Relaxed crystal structures

LiGeTe2 (R-3m), relaxed in r2SCAN+rVV10:
{"group": "R-3m", "cell": {"a": 4.04, "c": 20.831}, "sites": [["Li", "3a", 0, 0, 0], ["Ge", "3b", 0, 0, 0.5], ["Te", "6c", 0, 0, 0.2474]]}

InGeTe2 (R-3m), relaxed in LDA:
{"group": "R-3m", "cell": {"a": 4.227, "c": 20.704}, "sites": [["In", "3a", 0, 0, 0], ["Ge", "3b", 0, 0, 0.5], ["Te", "6c", 0, 0, 0.2456]]}

GeNbTe (P4/nmm), relaxed in r2SCAN+rVV10:
{"group": "P4/nmm", "origin": 2, "cell": {"a": 3.619, "c": 10.038}, "sites": [["Ge", "2a", 0.75, 0.25, 0], ["Nb", "2c", 0.25, 0.25, 0.2002], ["Te", "2c", 0.25, 0.25, 0.6628]]}

TiGeTe (P4/nmm), relaxed in r2SCAN+rVV10:
{"group": "P4/nmm", "origin": 2, "cell": {"a": 3.754, "c": 8.191}, "sites": [["Ge", "2a", 0.75, 0.25, 0], ["Ti", "2c", 0.25, 0.25, 0.2463], ["Te", "2c", 0.25, 0.25, 0.625]]}

Ca3AlGeTe2 (R3m), relaxed in r2SCAN+rVV10:
{"group": "R3m", "cell": {"a": 4.307, "c": 36.563}, "sites": [["Ca", "3a", 0, 0, 0], ["Ca", "3a", 0, 0, 0.4363], ["Ca", "3a", 0, 0, 0.5633], ["Te", "3a", 0, 0, 0.7183], ["Te", "3a", 0, 0, 0.2814], ["Al", "3a", 0, 0, 0.1611], ["Ge", "3a", 0, 0, 0.8412]]}

LiGe3Te4 (Pm-3m), relaxed in r2SCAN+rVV10:
{"group": "Pm-3m", "cell": {"a": 5.86}, "sites": [["Li", "1a", 0, 0, 0], ["Ge", "3c", 0, 0.5, 0.5], ["Te", "1b", 0.5, 0.5, 0.5], ["Te", "3d", 0.5, 0, 0]]}

ZnGa3Ge2Te2 (C2), relaxed in r2SCAN+rVV10:
{"group": "I2", "cell": {"a": 11.822, "b": 5.989, "c": 5.834, "beta": 91.42}, "sites": [["Zn", "2a", 0, 0.215, 0], ["Ga", "2b", 0, 0.7818, 0.5], ["Ga", "4c", 0.7527, 0.2376, 0.5474], ["Ge", "4c", 0.8786, -0.0187, 0.7598], ["Te", "4c", 0.3739, -0.0146, 0.7511]]}

Ni2GeTe3 (P21), relaxed in r2SCAN+rVV10:
{"group": "P2_1", "cell": {"a": 6.193, "b": 6.203, "c": 6.223, "beta": 89.75}, "sites": [["Ni", "2a", 0.9896, 0.995, 0.7535], ["Ni", "2a", 0.499, 0.5063, 0.7624], ["Ge", "2a", 0.3749, 0.3689, 0.1181], ["Te", "2a", 0.6255, 0.6275, 0.3749], ["Te", "2a", 0.8654, 0.1305, 0.3785], ["Te", "2a", 0.1416, 0.8636, 0.1119]]}

InSn3GeTe5 (R3m), relaxed in r2SCAN+rVV10:
{"group": "R3m", "cell": {"a": 4.378, "c": 54.286}, "sites": [["In", "3a", 0, 0, 0], ["Ge", "3a", 0, 0, 0.3965], ["Sn", "3a", 0, 0, 0.7946], ["Sn", "3a", 0, 0, 0.1969], ["Sn", "3a", 0, 0, 0.5993], ["Te", "3a", 0, 0, 0.7006], ["Te", "3a", 0, 0, 0.0942], ["Te", "3a", 0, 0, 0.496], ["Te", "3a", 0, 0, 0.8978], ["Te", "3a", 0, 0, 0.2996]]}

InSn3GeTe5 (Cm), relaxed in r2SCAN+rVV10:
{"group": "Cm", "cell": {"a": 14.593, "b": 4.384, "c": 10.82, "beta": 119.63}, "sites": [["In", "2a", 0, 0, 0], ["Sn", "2a", 0.4036, 0, 0.5971], ["Sn", "2a", 0.8025, 0, 0.205], ["Sn", "2a", 0.2051, 0, 0.8048], ["Ge", "2a", 0.6039, 0, 0.4018], ["Te", "2a", 0.1979, 0, 0.3089], ["Te", "2a", 0.6056, 0, 0.9076], ["Te", "2a", 0.0139, 0, 0.5026], ["Te", "2a", 0.4101, 0, 0.1153], ["Te", "2a", 0.8031, 0, 0.697]]}

InSnGeTe3 (P3m1), relaxed in r2SCAN:
{"group": "P3m1", "cell": {"a": 4.353, "c": 10.798}, "sites": [["In", "1a", 0, 0, 0], ["Te", "1c", "2/3", "1/3", 0.1718], ["Ge", "1b", "1/3", "2/3", 0.3237], ["Te", "1a", 0, 0, 0.4799], ["Sn", "1c", "2/3", "1/3", 0.6551], ["Te", "1b", "1/3", "2/3", 0.8299]]}

In3GeTe4 (R-3m), relaxed in r2SCAN+rVV10:
{"group": "R-3m", "cell": {"a": 4.339, "c": 42.402}, "sites": [["Ge", "3a", 0, 0, 0], ["In", "3b", 0, 0, 0.5], ["In", "6c", 0, 0, 0.2521], ["Te", "6c", 0, 0, 0.3721], ["Te", "6c", 0, 0, 0.125]]}
